Relaxed point defects in SiC2Be2 (P42/nmc)

Each is one defect in a periodic cell, named by the atoms that it adds and removes. Nearby atoms may have rearranged, and its site needn't be the most stable one. Unless it was free, the lattice is the bulk crystal's, which may come from another functional.

One C vacancy (Be40C39Si20, charge +2), loosely relaxed in r2SCAN:
99
Lattice="3.0467 9.1402 0 9.1402 -3.0467 0 3.0467 3.0467 -8.8338" pbc="T T T"
Si 6.096 3.042 -8.826
Si 9.137 3.058 -8.83
Si 6.087 6.086 -8.826
C 6.118 1.519 -7.702
C 9.211 1.526 -7.705
C 6.018 4.567 -7.698
C 9.113 4.574 -7.702
C 12.176 4.605 -7.675
C 6.091 7.61 -7.695
C 9.138 7.617 -7.703
C 12.186 7.624 -7.699
C 6.104 10.63 -7.671
Be 7.644 1.52 -6.829
Be 10.695 1.529 -6.758
Be 4.536 4.567 -6.751
Be 7.587 4.571 -6.826
Be 10.629 4.621 -6.836
Be 7.619 7.612 -6.837
Be 10.659 7.622 -6.842
Be 13.696 7.577 -6.84
Be 4.58 7.658 -6.836
Be 7.652 10.617 -6.832
Be 9.15 -0.006 -6.428
Be 3.052 2.884 -6.385
Be 6.091 3.032 -6.422
Be 9.138 3.059 -6.427
Be 12.178 3.199 -6.388
Be 6.081 6.101 -6.421
Be 9.122 6.104 -6.42
Be 12.176 6.114 -6.409
Be 6.105 9.121 -6.404
Be 9.155 9.128 -6.421
C 10.68 0.014 -5.579
C 7.616 3.048 -5.557
C 10.671 3.035 -5.578
C 4.559 3.058 -5.57
C 4.548 6.08 -5.574
C 7.603 6.097 -5.552
C 10.654 6.096 -5.561
C 4.57 9.142 -5.563
C 7.626 9.143 -5.551
C 10.676 9.14 -5.559
Si 4.571 1.515 -4.41
Si 7.615 1.522 -4.427
Si 10.665 1.524 -4.409
Si 4.561 4.569 -4.399
Si 7.612 4.571 -4.421
Si 10.662 4.585 -4.422
Si 4.562 7.627 -4.416
Si 7.617 7.616 -4.416
Si 10.661 7.619 -4.425
Si 4.578 10.656 -4.418
C 9.147 -1.519 -3.297
C 3.042 1.528 -3.279
C 6.093 1.526 -3.283
C 9.142 1.524 -3.29
C 3.036 4.57 -3.274
C 6.088 4.57 -3.284
C 9.155 4.564 -3.286
C 12.184 4.568 -3.291
C 6.076 7.617 -3.284
C 9.147 7.619 -3.276
Be 6.071 0.002 -2.429
Be 9.137 -0.001 -2.445
Be 3.071 3.047 -2.417
Be 6.089 3.047 -2.421
Be 9.136 3.045 -2.421
Be 3.048 6.094 -2.413
Be 6.089 6.092 -2.419
Be 9.119 6.095 -2.431
Be 12.187 6.098 -2.443
Be 6.107 9.145 -2.421
Be 7.629 -1.52 -2.012
Be 1.506 1.525 -2.01
Be 4.576 1.526 -1.989
Be 7.617 1.533 -2.019
Be 10.656 1.53 -2.008
Be 4.574 4.572 -1.988
Be 7.609 4.568 -1.999
Be 10.665 4.561 -2.02
Be 4.573 7.607 -2.014
Be 7.623 7.615 -1.992
C 4.567 -0.001 -1.135
C 7.63 0.001 -1.122
C 1.499 3.039 -1.113
C 4.554 3.047 -1.133
C 7.612 3.046 -1.137
C 10.664 3.047 -1.13
C 4.57 6.095 -1.133
C 7.628 6.092 -1.139
C 10.687 6.1 -1.124
C 4.556 9.144 -1.124
Si 9.132 0.173 -0.061
Si 3.053 8.978 -0.06
Si 6.082 3.05 -0.002
Si 9.134 3.088 -0.014
Si 3.053 6.055 -0.007
Si 6.101 6.091 -0.002
Si 9.147 6.099 0

One C vacancy (Be40C39Si20, charge -2), loosely relaxed in r2SCAN:
99
Lattice="3.0467 9.1402 0 9.1402 -3.0467 0 3.0467 3.0467 -8.8338" pbc="T T T"
Si 6.065 3.032 -8.827
Si 9.167 3.057 -8.816
Si 12.238 3.124 -8.799
Si 12.193 6.15 -8.832
Si 12.225 9.166 -8.817
Si 6.154 12.102 -8.785
C 9.245 1.542 -7.672
C 5.883 4.558 -7.725
C 9.105 4.583 -7.695
C 12.181 4.688 -7.707
C 6.08 7.575 -7.71
C 9.14 7.614 -7.694
C 12.203 7.661 -7.686
C 6.104 10.538 -7.713
C 9.153 10.643 -7.702
Be 3.833 4.57 -7.587
Be 10.844 1.54 -6.786
Be 7.635 1.555 -6.823
Be 7.541 4.574 -6.841
Be 10.677 4.578 -6.833
Be 4.56 7.593 -6.807
Be 7.595 7.58 -6.827
Be 10.672 7.633 -6.821
Be 13.746 7.629 -6.818
Be 7.61 10.683 -6.806
Be 9.17 0.021 -6.411
Be 6.004 3.117 -6.405
Be 9.154 3.05 -6.411
Be 5.995 6.018 -6.427
Be 9.136 6.073 -6.422
Be 12.202 6.1 -6.429
Be 6.098 9.139 -6.436
Be 9.136 9.142 -6.419
Be 12.237 3.006 -6.33
Be 3.101 3.114 -6.314
C 7.598 3.05 -5.578
C 7.596 6.062 -5.579
C 10.671 9.146 -5.55
C 10.67 -0.017 -5.521
C 4.589 2.935 -5.466
C 10.661 3.095 -5.534
C 10.666 6.111 -5.546
C 4.583 6.204 -5.47
C 7.622 9.1 -5.537
C 4.58 9.164 -5.531
Si 4.555 4.576 -4.533
Si 1.531 1.525 -4.396
Si 4.574 1.474 -4.377
Si 7.609 1.527 -4.42
Si 10.667 1.537 -4.429
Si 7.614 4.56 -4.426
Si 10.672 4.592 -4.404
Si 7.615 7.582 -4.422
Si 10.673 7.618 -4.401
Si 4.58 7.66 -4.382
C 9.14 -1.516 -3.255
C 6.116 1.497 -3.255
C 9.138 1.534 -3.292
C 3.055 4.581 -3.319
C 6.1 4.56 -3.302
C 9.134 4.578 -3.281
C 12.181 4.598 -3.251
C 6.136 7.614 -3.262
C 9.148 7.612 -3.274
C 3.049 1.501 -3.248
Be 6.118 -0.009 -2.39
Be 9.167 0.011 -2.388
Be 6.099 3.042 -2.432
Be 3.043 3.063 -2.441
Be 9.147 3.052 -2.416
Be 3.055 6.097 -2.438
Be 6.097 6.079 -2.434
Be 9.149 6.094 -2.402
Be 12.206 6.102 -2.359
Be 6.089 9.115 -2.391
Be 4.58 4.555 -2.074
Be 7.663 -1.52 -1.953
Be 1.552 1.514 -1.984
Be 4.569 1.516 -1.978
Be 7.618 1.525 -1.987
Be 10.674 1.544 -2.04
Be 7.629 4.581 -2.007
Be 10.7 4.584 -1.989
Be 4.581 7.585 -2.015
Be 7.618 7.627 -1.992
C 1.558 3.085 -1.205
C 10.664 3.052 -1.155
C 4.58 6.059 -1.16
C 4.609 9.089 -1.188
C 4.586 -0.002 -1.098
C 7.628 0.018 -1.113
C 4.57 3.042 -1.14
C 7.616 3.063 -1.137
C 7.636 6.101 -1.12
C 10.678 6.092 -1.112
Si 3.011 3.033 -0.014
Si 6.086 3.061 -0.005
Si 3.05 6.031 -0.01
Si 6.096 6.085 -0.005

One C vacancy (Be40C39Si20, charge +1, atomic moments summing to 0.5 μB), loosely relaxed in r2SCAN:
99
Lattice="3.0467 9.1402 0 9.1402 -3.0467 0 3.0467 3.0467 -8.8338" pbc="T T T"
Si 6.093 3.035 -8.83
Si 12.175 3.209 -8.823
Si 6.08 6.078 -8.832
Si 12.201 9.155 -8.832
Si 6.106 12.031 -8.814
C 6.119 1.511 -7.704
C 9.221 1.535 -7.705
C 6.009 4.557 -7.704
C 9.112 4.582 -7.705
C 12.175 4.673 -7.672
C 6.09 7.588 -7.698
C 9.139 7.616 -7.699
C 12.189 7.645 -7.698
C 6.104 10.563 -7.668
Be 7.647 1.525 -6.829
Be 10.752 1.533 -6.818
Be 4.469 4.557 -6.829
Be 7.584 4.569 -6.831
Be 10.63 4.639 -6.834
Be 7.613 7.604 -6.837
Be 10.665 7.63 -6.835
Be 13.699 7.568 -6.829
Be 4.58 7.667 -6.833
Be 7.65 10.601 -6.828
Be 12.177 3.206 -6.453
Be 9.16 0.003 -6.428
Be 3.053 2.887 -6.448
Be 6.082 3.041 -6.427
Be 9.148 3.053 -6.431
Be 6.069 6.088 -6.429
Be 9.122 6.107 -6.418
Be 12.176 6.111 -6.416
Be 6.104 9.126 -6.412
Be 9.156 9.125 -6.419
C 10.685 0.007 -5.579
C 4.557 3.044 -5.576
C 7.616 3.047 -5.565
C 10.676 3.047 -5.583
C 4.541 6.085 -5.583
C 7.6 6.092 -5.555
C 10.653 6.104 -5.553
C 4.57 9.142 -5.552
C 10.678 9.143 -5.557
C 7.627 9.135 -5.546
Si 1.53 1.521 -4.412
Si 4.563 1.519 -4.413
Si 7.621 1.524 -4.424
Si 10.67 1.524 -4.427
Si 4.553 4.566 -4.427
Si 7.615 4.566 -4.425
Si 10.667 4.58 -4.421
Si 4.551 7.621 -4.417
Si 7.615 7.611 -4.416
Si 10.67 7.621 -4.415
C 9.148 -1.519 -3.278
C 3.039 1.522 -3.27
C 6.092 1.525 -3.288
C 9.149 1.525 -3.29
C 3.039 4.569 -3.281
C 6.084 4.57 -3.297
C 9.153 4.569 -3.287
C 12.182 4.573 -3.279
C 6.076 7.615 -3.286
C 9.149 7.62 -3.273
Be 6.082 0.006 -2.425
Be 9.14 0.003 -2.412
Be 3.061 3.049 -2.419
Be 6.09 3.048 -2.429
Be 9.143 3.047 -2.423
Be 3.041 6.093 -2.416
Be 6.082 6.09 -2.426
Be 9.122 6.095 -2.427
Be 12.186 6.097 -2.403
Be 6.099 9.139 -2.416
Be 7.637 -1.517 -1.978
Be 1.5 1.523 -1.978
Be 4.57 1.523 -1.994
Be 7.619 1.535 -2.011
Be 10.652 1.527 -2.004
Be 4.57 4.568 -2.005
Be 7.613 4.572 -2.005
Be 10.674 4.569 -2.006
Be 4.566 7.607 -2.006
Be 7.625 7.616 -1.995
C 4.569 -0.002 -1.133
C 7.629 0.016 -1.119
C 1.498 3.048 -1.109
C 4.556 3.044 -1.137
C 10.663 3.048 -1.133
C 7.611 3.056 -1.142
C 4.572 6.085 -1.137
C 7.628 6.095 -1.14
C 10.694 6.097 -1.107
C 4.555 9.13 -1.111
Si 6.099 0.016 0.001
Si 6.083 3.055 -0.005
Si 9.133 3.105 -0.007
Si 3.053 6.036 -0.003
Si 6.103 6.085 -0.004

One C vacancy (Be40C39Si20, charge -1, atomic moments summing to 0.6 μB), loosely relaxed in r2SCAN:
99
Lattice="3.0467 9.1402 0 9.1402 -3.0467 0 3.0467 3.0467 -8.8338" pbc="T T T"
Si 6.081 3.028 -8.826
Si 9.165 3.06 -8.818
Si 12.23 3.173 -8.787
Si 12.189 6.156 -8.827
Si 12.222 9.164 -8.819
Si 6.147 12.058 -8.774
C 9.238 1.542 -7.68
C 5.901 4.558 -7.725
C 9.098 4.586 -7.697
C 12.177 4.696 -7.68
C 6.084 7.576 -7.705
C 9.139 7.613 -7.692
C 12.198 7.659 -7.687
C 6.107 10.535 -7.681
C 9.159 10.641 -7.706
Be 3.957 4.574 -7.58
Be 7.635 1.55 -6.823
Be 10.802 1.533 -6.784
Be 7.54 4.574 -6.838
Be 10.65 4.612 -6.83
Be 4.578 7.622 -6.802
Be 7.598 7.581 -6.826
Be 10.67 7.631 -6.822
Be 13.724 7.596 -6.816
Be 7.638 10.647 -6.796
Be 9.167 0.014 -6.418
Be 3.098 2.979 -6.409
Be 6.011 3.109 -6.403
Be 9.148 3.053 -6.418
Be 12.221 3.132 -6.415
Be 6 6.028 -6.421
Be 9.125 6.086 -6.418
Be 12.192 6.104 -6.417
Be 6.104 9.134 -6.421
Be 9.145 9.13 -6.419
C 10.685 0.001 -5.552
C 7.6 3.049 -5.576
C 10.671 3.073 -5.562
C 7.591 6.069 -5.571
C 4.571 2.948 -5.489
C 10.659 6.107 -5.545
C 4.558 6.185 -5.497
C 7.627 9.107 -5.534
C 10.676 9.145 -5.55
C 4.578 9.163 -5.532
Si 4.553 4.571 -4.521
Si 1.538 1.532 -4.4
Si 4.573 1.485 -4.379
Si 7.611 1.525 -4.418
Si 10.676 1.534 -4.425
Si 7.611 4.56 -4.425
Si 10.672 4.582 -4.409
Si 4.569 7.649 -4.387
Si 7.613 7.59 -4.418
Si 10.671 7.62 -4.401
C 9.146 -1.515 -3.262
C 6.114 1.502 -3.256
C 9.144 1.532 -3.293
C 3.053 4.579 -3.307
C 6.094 4.563 -3.303
C 9.143 4.573 -3.283
C 12.178 4.593 -3.255
C 6.117 7.616 -3.263
C 9.15 7.611 -3.268
C 3.045 1.507 -3.246
Be 6.106 -0.009 -2.396
Be 9.163 0.01 -2.393
Be 6.095 3.045 -2.431
Be 3.054 3.061 -2.434
Be 9.149 3.05 -2.415
Be 3.054 6.097 -2.429
Be 6.091 6.082 -2.432
Be 9.138 6.092 -2.409
Be 12.204 6.102 -2.368
Be 6.095 9.124 -2.393
Be 4.578 4.561 -2.066
Be 1.539 1.518 -1.978
Be 4.572 1.519 -1.978
Be 7.619 1.526 -1.989
Be 10.67 1.542 -2.029
Be 7.626 4.575 -2.005
Be 10.698 4.582 -1.989
Be 4.579 7.591 -2.011
Be 7.622 7.622 -1.991
Be 7.665 -1.518 -1.947
C 1.54 3.078 -1.175
C 4.577 6.067 -1.15
C 4.592 9.1 -1.158
C 4.587 -0.004 -1.107
C 7.641 0.017 -1.101
C 4.568 3.046 -1.141
C 7.617 3.06 -1.134
C 10.664 3.052 -1.141
C 7.639 6.097 -1.126
C 10.697 6.094 -1.095
Si 3.025 3.035 -0.012
Si 6.085 3.061 -0.005
Si 3.052 6.028 -0.001
Si 6.1 6.081 -0.004

One C vacancy (Be40C39Si20, charge -3, atomic moments summing to 0.3 μB), loosely relaxed in r2SCAN:
99
Lattice="3.0467 9.1402 0 9.1402 -3.0467 0 3.0467 3.0467 -8.8338" pbc="T T T"
Si 6.069 3.029 -8.811
Si 9.164 3.075 -8.815
Si 12.185 3.202 -8.775
Si 9.14 6.11 -8.829
Si 9.14 9.137 -8.826
Si 12.216 9.166 -8.814
Si 6.093 12.03 -8.759
C 6.113 1.51 -7.686
C 9.322 1.549 -7.701
C 5.906 4.552 -7.714
C 9.113 4.588 -7.692
C 12.177 4.733 -7.729
C 6.069 7.557 -7.699
C 9.139 7.62 -7.688
C 12.207 7.673 -7.688
C 6.097 10.493 -7.729
Be 11.198 1.534 -7.58
Be 4.034 4.571 -7.569
Be 7.668 1.539 -6.829
Be 7.559 4.543 -6.841
Be 10.699 4.49 -6.839
Be 4.52 7.53 -6.825
Be 7.595 7.567 -6.828
Be 10.681 7.64 -6.815
Be 13.758 7.662 -6.797
Be 7.575 10.703 -6.813
Be 9.223 0.06 -6.398
Be 9.211 2.978 -6.384
Be 6.016 3.079 -6.388
Be 6.004 6.01 -6.412
Be 9.149 6.058 -6.415
Be 12.198 6.089 -6.431
Be 6.074 9.121 -6.439
Be 9.129 9.146 -6.414
Be 12.182 2.793 -6.187
Be 3.043 3.293 -6.188
C 7.631 0.021 -5.556
C 7.612 3.042 -5.58
C 7.596 6.067 -5.569
C 4.572 2.943 -5.462
C 10.656 3.158 -5.462
C 10.667 6.142 -5.529
C 4.571 6.184 -5.463
C 4.569 9.149 -5.514
C 7.608 9.099 -5.533
C 10.657 -0.081 -5.45
Si 10.651 1.535 -4.492
Si 4.572 4.569 -4.498
Si 4.554 1.469 -4.373
Si 7.602 1.526 -4.417
Si 7.619 4.562 -4.425
Si 10.666 4.636 -4.383
Si 7.606 7.59 -4.41
Si 10.67 7.64 -4.393
Si 4.568 7.659 -4.377
Si 4.564 10.634 -4.358
C 6.099 1.515 -3.26
C 9.126 1.537 -3.293
C 3.05 4.579 -3.311
C 6.099 4.566 -3.298
C 9.115 4.593 -3.268
C 9.137 7.624 -3.269
C 9.123 -1.519 -3.226
C 3.046 1.495 -3.218
C 12.187 4.608 -3.235
C 6.117 7.618 -3.247
Be 6.114 0.005 -2.404
Be 9.145 0.015 -2.39
Be 3.045 3.06 -2.446
Be 6.098 3.052 -2.427
Be 9.145 3.053 -2.431
Be 3.04 6.099 -2.446
Be 6.086 6.083 -2.423
Be 9.139 6.1 -2.405
Be 6.098 9.12 -2.378
Be 12.184 6.105 -2.343
Be 10.66 1.535 -2.076
Be 4.575 4.562 -2.064
Be 7.654 -1.516 -1.965
Be 1.523 1.522 -1.962
Be 4.56 1.523 -1.973
Be 7.614 1.545 -2.01
Be 7.632 4.596 -2.01
Be 10.687 4.574 -2.011
Be 4.561 7.601 -2.001
Be 7.62 7.633 -1.987
C 10.662 3.046 -1.172
C 1.524 3.078 -1.166
C 4.579 6.063 -1.15
C 4.573 0.004 -1.092
C 7.605 0.037 -1.143
C 4.565 3.05 -1.131
C 7.61 3.08 -1.142
C 7.624 6.111 -1.112
C 10.653 6.079 -1.14
C 4.574 9.107 -1.132
Si 3.014 3.032 -0.005
Si 9.15 3.135 -0.006
Si 3.039 6.002 -0.015

One Be vacancy (Be39C40Si20, charge -2), loosely relaxed in r2SCAN:
99
Lattice="3.0467 9.1402 0 9.1402 -3.0467 0 3.0467 3.0467 -8.8338" pbc="T T T"
Si 3.049 3.042 -8.753
Si 6.095 3.044 -8.828
Si 9.158 3.045 -8.827
Si 12.2 6.108 -8.827
Si 9.129 9.141 -8.829
Si 12.192 9.141 -8.819
C 12.192 1.585 -7.766
C 6.092 10.591 -7.767
C 6.077 1.528 -7.691
C 9.161 1.516 -7.686
C 6.085 4.55 -7.692
C 9.152 4.573 -7.703
C 12.196 4.587 -7.718
C 6.088 7.593 -7.719
C 9.13 7.613 -7.702
C 12.2 7.633 -7.684
Be 10.762 1.329 -6.842
Be 7.62 1.524 -6.841
Be 4.476 1.707 -6.842
Be 4.49 4.384 -6.845
Be 7.629 4.546 -6.839
Be 10.688 4.557 -6.827
Be 4.572 7.612 -6.821
Be 7.595 7.627 -6.827
Be 10.653 7.639 -6.833
Be 13.799 7.796 -6.835
Be 9.107 -0.004 -6.367
Be 6.127 3.036 -6.374
Be 9.198 2.989 -6.414
Be 12.201 2.97 -6.444
Be 6.067 6.047 -6.428
Be 9.141 6.089 -6.422
Be 12.216 6.136 -6.425
Be 6.083 9.21 -6.444
Be 9.088 9.187 -6.415
C 7.667 3.039 -5.558
C 7.612 6.082 -5.557
C 10.671 6.098 -5.556
C 10.615 9.138 -5.551
C 10.594 -0.002 -5.534
C 4.64 3.044 -5.54
C 10.693 3.066 -5.536
C 4.569 6.107 -5.536
C 4.575 9.129 -5.536
C 7.594 9.123 -5.538
Si 4.555 1.549 -4.454
Si 10.676 1.499 -4.458
Si 4.562 4.545 -4.459
Si 10.667 -1.505 -4.447
Si 7.617 1.519 -4.418
Si 7.625 4.564 -4.421
Si 10.677 4.572 -4.411
Si 4.569 7.619 -4.41
Si 7.602 7.612 -4.416
Si 10.657 7.608 -4.411
C 9.131 -1.53 -3.271
C 3.048 1.522 -3.282
C 6.095 1.52 -3.285
C 9.138 1.524 -3.285
C 3.052 4.57 -3.292
C 6.105 4.566 -3.286
C 9.144 4.574 -3.277
C 12.188 4.58 -3.259
C 6.095 7.612 -3.266
C 9.133 7.613 -3.278
Be 6.105 0.002 -2.416
Be 9.137 -0.003 -2.428
Be 3.036 3.048 -2.424
Be 6.095 3.043 -2.426
Be 9.15 3.044 -2.416
Be 3.047 6.09 -2.43
Be 6.079 6.084 -2.416
Be 9.141 6.094 -2.401
Be 12.186 6.096 -2.36
Be 6.091 9.141 -2.411
Be 7.626 -1.526 -1.988
Be 1.525 1.519 -2.014
Be 4.575 1.518 -2.024
Be 7.617 1.532 -2.009
Be 10.665 1.52 -2.042
Be 4.574 4.556 -2.035
Be 7.616 4.575 -2.001
Be 10.674 4.573 -1.991
Be 4.57 7.616 -1.993
Be 7.616 7.616 -1.998
C 7.61 0.013 -1.15
C 10.654 3.034 -1.161
C 1.537 3.052 -1.165
C 4.58 6.073 -1.159
C 4.579 -0.002 -1.13
C 4.572 3.036 -1.143
C 7.619 3.054 -1.134
C 7.616 6.096 -1.125
C 10.657 6.093 -1.123
C 4.575 9.138 -1.128
Si 9.151 0.016 -0.022
Si 3.041 3.031 0
Si 6.094 3.048 -0.005
Si 3.046 6.068 -0.025

One Be vacancy (Be39C40Si20, charge -1, atomic moments summing to 0.6 μB), loosely relaxed in r2SCAN:
99
Lattice="3.0467 9.1402 0 9.1402 -3.0467 0 3.0467 3.0467 -8.8338" pbc="T T T"
Si 3.043 3.043 -8.753
Si 9.149 3.046 -8.831
Si 6.084 6.078 -8.832
Si 12.199 6.106 -8.83
Si 9.129 9.139 -8.831
C 12.185 1.583 -7.759
C 6.092 10.596 -7.758
C 6.077 1.528 -7.688
C 9.156 1.516 -7.688
C 6.077 4.548 -7.691
C 9.145 4.568 -7.702
C 12.193 4.588 -7.716
C 6.091 7.594 -7.716
C 9.137 7.615 -7.699
C 12.204 7.636 -7.687
Be 10.744 1.372 -6.825
Be 7.616 1.528 -6.818
Be 4.48 1.685 -6.825
Be 4.488 4.413 -6.833
Be 7.621 4.559 -6.831
Be 10.682 4.562 -6.829
Be 4.573 7.612 -6.827
Be 7.602 7.621 -6.828
Be 10.659 7.624 -6.825
Be 13.787 7.753 -6.824
Be 9.134 -0.008 -6.449
Be 6.106 3.042 -6.444
Be 9.177 3.008 -6.43
Be 12.195 2.989 -6.448
Be 6.068 6.061 -6.428
Be 9.142 6.09 -6.42
Be 12.215 6.122 -6.425
Be 6.095 9.194 -6.445
Be 9.111 9.172 -6.429
C 7.627 3.04 -5.56
C 7.612 6.082 -5.559
C 10.673 6.098 -5.558
C 10.66 9.139 -5.552
C 10.633 -0.001 -5.521
C 4.595 3.044 -5.533
C 10.677 3.066 -5.545
C 4.565 6.107 -5.542
C 4.582 9.13 -5.542
C 7.612 9.122 -5.54
Si 4.56 1.522 -4.438
Si 7.622 1.521 -4.416
Si 10.687 1.532 -4.438
Si 4.562 4.573 -4.441
Si 7.62 4.569 -4.419
Si 10.674 4.575 -4.413
Si 4.571 7.617 -4.41
Si 7.609 7.608 -4.418
Si 10.667 7.604 -4.413
Si 4.591 10.652 -4.427
C 9.143 -1.528 -3.277
C 3.054 1.521 -3.276
C 6.096 1.52 -3.287
C 9.143 1.522 -3.29
C 3.054 4.569 -3.284
C 6.1 4.564 -3.286
C 9.14 4.572 -3.282
C 12.188 4.579 -3.264
C 6.098 7.611 -3.269
C 9.14 7.614 -3.281
Be 6.108 0.001 -2.421
Be 9.142 -0.003 -2.43
Be 3.04 3.046 -2.417
Be 6.095 3.043 -2.424
Be 9.154 3.044 -2.419
Be 3.049 6.093 -2.425
Be 6.081 6.084 -2.417
Be 9.143 6.093 -2.413
Be 12.19 6.095 -2.367
Be 6.094 9.137 -2.413
Be 7.619 -1.525 -1.987
Be 1.519 1.518 -2
Be 4.572 1.517 -2.009
Be 7.612 1.532 -2.004
Be 10.663 1.52 -2.028
Be 4.575 4.556 -2.02
Be 7.619 4.573 -1.999
Be 10.675 4.572 -1.993
Be 4.569 7.614 -1.992
Be 7.613 7.614 -1.999
C 7.608 0.014 -1.153
C 10.654 3.035 -1.159
C 1.532 3.052 -1.159
C 4.578 6.074 -1.153
C 4.575 -0.005 -1.129
C 4.57 3.035 -1.136
C 7.619 3.052 -1.134
C 7.614 6.094 -1.126
C 10.66 6.094 -1.128
C 4.569 9.136 -1.128
Si 3.039 -0.005 -0.004
Si 9.144 0.018 -0.021
Si 6.094 3.049 -0.001
Si 3.043 6.068 -0.023
Si 9.145 6.096 -0.002

One Si vacancy (Be40C40Si19, charge -4), loosely relaxed in r2SCAN:
99
Lattice="3.0467 9.1402 0 9.1402 -3.0467 0 3.0467 3.0467 -8.8338" pbc="T T T"
Si 12.195 2.991 -8.786
Si 12.188 6.1 -8.819
Si 6.078 9.187 -8.786
C 9.141 1.537 -7.69
C 6.105 4.562 -7.708
C 9.156 4.574 -7.692
C 12.191 4.604 -7.697
C 6.083 7.572 -7.709
C 9.134 7.605 -7.695
C 12.172 7.62 -7.688
C 9.142 10.651 -7.707
C 12.189 1.676 -7.578
C 6.077 10.506 -7.584
Be 10.693 1.494 -6.89
Be 4.552 4.529 -6.899
Be 13.727 7.632 -6.861
Be 7.583 10.664 -6.901
Be 7.615 1.537 -6.848
Be 3.044 3.041 -6.811
Be 7.621 4.58 -6.842
Be 10.686 4.559 -6.797
Be 4.567 7.612 -6.795
Be 7.598 7.626 -6.836
Be 10.662 7.622 -6.813
Be 6.088 3.04 -6.47
Be 9.142 0.001 -6.438
Be 9.156 3.037 -6.41
Be 12.19 3.007 -6.38
Be 6.074 6.098 -6.421
Be 9.146 6.084 -6.416
Be 12.195 6.089 -6.403
Be 9.136 9.145 -6.425
Be 6.083 9.174 -6.389
C 10.665 0.003 -5.589
C 7.607 3.029 -5.576
C 4.57 3.055 -5.618
C 7.617 6.068 -5.573
C 10.666 9.133 -5.554
C 10.653 3.102 -5.495
C 4.576 6.137 -5.495
C 10.663 6.101 -5.531
C 4.553 9.109 -5.493
C 7.636 9.102 -5.546
Si 4.568 1.533 -4.479
Si 10.67 1.521 -4.451
Si 4.545 4.566 -4.461
Si 1.53 1.523 -4.418
Si 7.622 1.512 -4.427
Si 7.593 4.552 -4.436
Si 10.656 4.592 -4.352
Si 7.627 7.601 -4.43
Si 10.682 7.608 -4.378
Si 4.56 7.628 -4.348
C 3.097 1.539 -3.333
C 6.101 1.525 -3.306
C 9.145 1.523 -3.286
C 3.04 4.566 -3.285
C 6.07 4.558 -3.301
C 9.074 4.562 -3.309
C 6.143 7.595 -3.304
C 9.124 7.625 -3.316
C 9.153 -1.52 -3.245
C 12.172 4.58 -3.196
Be 6.058 9.135 -2.457
Be 6.086 -0.009 -2.424
Be 9.142 -0.004 -2.395
Be 3.034 3.033 -2.431
Be 6.091 3.043 -2.428
Be 9.154 3.059 -2.42
Be 3.037 6.088 -2.388
Be 6.091 6.093 -2.42
Be 9.172 6.096 -2.429
Be 7.625 -1.546 -1.952
Be 1.506 1.495 -1.967
Be 4.564 1.506 -2.032
Be 7.628 1.524 -2.004
Be 10.661 1.519 -2.006
Be 4.567 4.564 -2.023
Be 7.642 4.588 -2.009
Be 12.19 6.097 -2.02
Be 7.607 7.618 -2.008
Be 10.71 4.598 -1.913
Be 4.54 7.634 -1.93
C 4.727 9.14 -1.261
C 10.511 6.1 -1.241
C 4.618 0 -1.128
C 7.626 0.013 -1.139
C 1.534 3.047 -1.148
C 4.579 3.035 -1.147
C 10.643 3.035 -1.137
C 7.611 3.053 -1.143
C 4.558 6.072 -1.134
C 7.582 6.095 -1.121
Si 2.998 -0.002 -0.06
Si 6.116 0 -0.004
Si 3.043 3.033 -0.004
Si 6.099 3.045 -0.002
Si 6.083 6.095 -0.007
Si 9.198 6.099 -0.036
